Relaxed structures from a DFT study of interstitial O in amorphous Ga-Zn oxide (Ga:Zn = 1:5)

They can include metastable forms and reference structures, such as a clean host or a free molecule. Learned potentials proposed many of the starting structures, and made any amorphous part.

A periodic cell (Ga12O79Zn60, charge -2), relaxed in HSE06:
151
Lattice="12.4148 0 0 0 12.4148 0 0 0 12.4148" pbc="T T T"
Ga 0.4 11.358 0.186
Zn 11.112 8.263 0.279
Zn 8.719 6.34 0.443
Zn 10.738 1.383 0.938
O 1.687 4.832 1.023
O 9.381 8.033 1.125
Zn 5.396 0.29 1.275
O 4.646 5.283 1.264
O 0.228 7.882 1.313
O 3.517 0.498 1.352
O 11.118 5.016 1.39
Zn 7.615 9.518 1.375
Zn 6.771 3.419 1.612
O 6.034 8.254 1.577
O 9.733 12.148 1.553
O 7.619 5.233 1.654
Zn 0.369 6.075 1.744
O 6.802 1.516 1.896
O 6.339 11.108 1.945
O 0.691 11.181 2.031
Zn 6.034 6.386 2.135
Ga 3.068 5.072 2.21
Zn 0.52 9.279 2.531
Zn 7.885 12.207 2.497
Zn 2.762 11.703 2.578
O 11.444 2.068 2.674
Ga 11.3 3.936 2.847
Zn 5.301 9.715 2.887
Zn 9.437 8.201 3.01
Zn 0.283 0.561 3.059
O 2.501 6.567 3.071
O 8.566 10.11 3.134
Zn 10.333 11.05 3.192
O 3.655 3.714 3.351
O 3.51 10.158 3.352
Zn 8.371 4.886 3.459
O 11.021 9.245 3.494
O 0.272 4.855 3.623
O 6.764 3.705 3.743
O 2.024 0.702 3.772
Zn 6.694 1.739 3.919
O 9.871 3.801 4.012
O 5.299 6.072 3.991
O 8.498 6.788 3.987
O 8.35 0.746 4.21
Zn 10.158 1.523 4.239
Ga 3.129 2.076 4.174
O 11.368 12.232 4.329
Ga 5.146 4.215 4.447
Zn 0.943 6.649 4.394
O 1.003 8.667 4.356
O 6.215 9.012 4.541
O 4.868 1.609 4.563
Zn 3.585 6.773 4.671
Zn 6.718 7.152 4.834
Zn 2.589 9.628 4.913
Zn 7.897 9.931 4.94
Ga 11.729 8.84 5.13
Zn 0.954 4.17 5.29
O 11.524 7.048 5.424
O 2.245 2.832 5.607
Zn 9.553 6.937 5.621
O 2.142 5.837 5.802
Zn 0.107 11.703 5.845
O 3.607 8.253 5.943
Zn 10.363 3.838 5.964
Zn 5.132 9.393 6.086
O 10.059 1.957 6.247
O 4.814 4.133 6.218
O 8.97 8.709 6.209
Zn 8.438 0.697 6.315
Zn 5.037 1.152 6.423
O 1.746 10.609 6.412
O 7.95 11.168 6.43
O 11.534 10.019 6.508
O 5.039 11.361 6.488
O 6.811 6.593 6.664
O 12.123 4.155 6.753
O 9.666 5.411 6.753
O 6.831 1.503 7.024
Zn 2.978 4.385 6.985
O 0.265 0.68 7.122
Zn 11.877 6.086 7.137
Zn 1.763 1.832 7.23
Zn 9.697 10.3 7.268
Zn 3.21 11.438 7.296
Zn 2.679 7.296 7.411
O 3.448 0.939 7.498
Zn 5.45 5.476 7.475
Zn 7.678 8.155 7.587
Zn 0.692 9.474 7.65
Ga 6.515 11.202 7.595
Ga 11.052 1.222 7.673
Zn 8.125 5.423 7.719
O 6.16 9.325 7.807
O 0.767 7.498 7.856
O 9.861 12.261 7.854
O 3.732 5.839 8.223
O 1.9 3.441 8.405
Zn 6.724 2.645 8.542
Zn 12.412 3.907 8.845
O 6.765 4.649 8.804
O 8.373 7.018 9.011
O 11.646 5.748 9.099
O 11.353 2.182 9.242
Zn 4.802 9.387 9.236
O 3.671 11.059 9.204
O 3.157 8.419 9.281
O 9.339 9.802 9.303
O 6.882 11.789 9.268
Zn 4.028 0.52 9.393
Zn 8.786 11.779 9.4
O 5.022 2.2 9.514
O 0.436 9.458 9.559
Zn 3.24 2.968 9.7
Ga 0.304 7.283 9.714
Zn 9.983 6.405 9.927
Zn 3.44 6.625 9.988
O 7.931 2.263 10.119
Zn 6.943 6.117 10.132
Zn 11.055 9.685 10.186
Zn 2.244 9.991 10.161
Zn 9.847 1.794 10.447
O 2.409 1.3 10.516
Zn 8.056 8.876 10.538
O 1.61 6.442 10.742
O 11.18 7.746 10.782
O 5.973 9.312 10.756
Zn 0.563 1.757 10.884
O 9.822 12.353 10.879
Zn 6.19 1.796 11.037
O 5.109 6.351 11.018
O 0.261 3.732 11.095
Zn 6.388 11.147 11.116
O 3.327 4.193 11.191
O 9.416 5.191 11.35
Zn 8.235 3.678 11.429
Ga 1.647 4.817 11.618
O 7.581 7.266 11.557
O 5.34 0.206 11.672
O 1.97 10.969 11.784
Ga 4.878 4.761 11.95
Zn 3.082 0.206 11.967
O 6.302 3.577 12.055
Zn 11.012 4.21 12.054
Zn 5.793 7.935 12.091
O 8.129 10.348 12.061
O 9.839 2.644 12.239
O 11.275 10.299 12.17
Ga 9.676 11.297 12.32
O 12.312 0.702 12.369

A periodic cell (Ga12O78Zn60), relaxed in r2SCAN:
150
Lattice="12.4148 0 0 0 12.4148 0 0 0 12.4148" pbc="T T T"
Zn 11.181 8.29 0.174
Ga 0.314 11.366 0.243
Zn 8.767 6.248 0.388
Zn 10.625 1.386 0.962
O 1.681 4.724 0.959
O 9.5 7.886 1.135
O 4.634 5.241 1.174
O 11.141 4.996 1.344
O 0.204 7.875 1.323
Zn 5.264 0.525 1.388
O 3.41 0.718 1.475
Zn 7.832 9.075 1.482
Zn 6.937 3.39 1.591
O 6.074 8.159 1.586
O 9.694 12.135 1.6
O 7.672 5.21 1.655
Zn 0.408 6.054 1.669
O 6.14 11.158 1.802
O 6.831 1.502 1.867
Ga 3.063 5.025 2.138
Zn 6.035 6.278 2.111
O 0.622 11.171 2.083
Zn 2.713 11.674 2.537
Zn 7.817 12.055 2.47
O 11.462 2.048 2.636
Zn 0.53 9.256 2.566
Ga 11.296 3.915 2.806
Zn 5.29 9.663 2.858
O 2.441 6.519 2.979
Zn 9.669 7.997 3.028
Zn 0.242 0.53 3.069
O 8.489 10.088 3.103
O 3.464 10.106 3.235
Zn 10.28 11.001 3.223
O 3.607 3.682 3.295
Zn 8.377 4.861 3.508
O 0.217 4.865 3.636
O 11.015 9.22 3.576
O 1.981 0.61 3.83
O 6.788 3.676 3.751
Zn 6.696 1.7 3.902
O 9.858 3.702 3.971
O 5.25 5.988 3.958
O 8.552 6.756 3.985
Zn 10.124 1.501 4.149
Ga 3.081 2.026 4.077
O 8.322 0.702 4.151
Zn 0.897 6.641 4.347
O 11.298 12.226 4.328
Ga 5.114 4.12 4.39
O 1.025 8.65 4.392
O 4.863 1.729 4.548
Zn 3.565 6.857 4.498
O 6.149 8.949 4.533
Zn 6.701 7.108 4.747
Zn 2.629 9.729 4.904
Zn 7.843 9.853 4.923
Ga 11.78 8.866 5.226
Zn 0.913 4.118 5.255
O 2.257 2.82 5.561
O 11.53 7.072 5.553
Zn 9.491 6.978 5.691
O 2.059 5.815 5.782
O 3.553 8.227 5.83
Zn 0.119 11.732 5.774
Zn 10.363 3.71 5.904
Zn 8.511 0.638 6.199
O 4.825 3.985 6.231
Zn 5.169 9.218 6.246
O 10.022 1.867 6.259
O 8.894 8.72 6.284
O 7.864 11.184 6.328
O 1.782 10.744 6.357
O 4.906 11.157 6.379
Zn 4.84 1.928 6.495
O 6.927 6.44 6.52
O 11.506 10.071 6.555
O 9.69 5.323 6.662
O 12.111 4.009 6.756
O 6.705 1.326 7.018
Zn 2.93 4.374 6.952
O 0.209 0.681 7.096
Zn 11.646 5.905 7.074
Zn 2.521 7.24 7.15
Zn 1.702 1.811 7.16
Ga 6.364 11.84 7.19
Zn 9.623 10.303 7.303
Zn 3.245 11.65 7.25
Zn 5.477 5.523 7.356
O 3.489 1.124 7.581
Zn 7.602 8.085 7.632
Ga 10.981 1.092 7.717
Zn 8.157 5.284 7.667
Zn 0.712 9.826 7.778
O 3.735 5.945 8.034
O 5.871 8.731 7.97
O 9.681 12.224 7.954
O 1.142 7.97 8.262
O 1.945 3.418 8.397
Zn 6.714 2.6 8.574
O 6.716 4.59 8.716
Zn 0.035 3.803 8.82
O 8.452 6.858 8.918
O 11.749 5.742 8.992
O 6.511 11.604 9.021
O 3.638 11.055 9.181
O 11.327 2.075 9.278
Zn 5.206 9.864 9.306
O 9.228 9.774 9.384
O 0.229 10.692 9.396
Zn 8.426 11.663 9.42
Zn 3.242 2.475 9.512
O 5.127 2.038 9.624
Zn 4.792 0.129 9.694
Ga 0.437 7.092 9.716
Zn 3.512 6.001 9.876
Zn 10.068 6.521 9.882
Zn 6.981 6.11 10.041
O 7.959 2.255 10.06
Zn 11.077 9.887 10.076
Zn 1.91 11.294 10.052
O 2.183 1.066 10.466
Zn 9.814 1.659 10.467
O 11.396 7.886 10.615
O 1.768 6.281 10.696
Zn 7.992 8.949 10.67
Zn 0.344 1.648 10.774
O 5.148 6.229 10.931
O 9.365 12.301 10.947
O 0.253 3.674 10.999
O 3.408 4.043 11
O 5.886 9.413 11.034
Zn 6.366 1.743 11.177
Zn 8.317 3.737 11.289
O 9.538 5.228 11.265
O 7.59 7.238 11.522
Ga 1.721 4.61 11.562
O 5.377 0.171 11.714
Ga 4.928 4.625 11.894
O 6.423 3.552 12.045
Zn 11.057 4.162 12.022
O 1.967 11.099 11.972
Zn 2.912 0.436 12.123
Zn 5.75 7.792 12.077
O 9.807 2.652 12.202
O 11.224 10.291 12.163
Zn 6.234 10.897 12.218
O 12.119 0.663 12.316
O 8.149 10.167 12.306
Ga 9.62 11.257 12.382
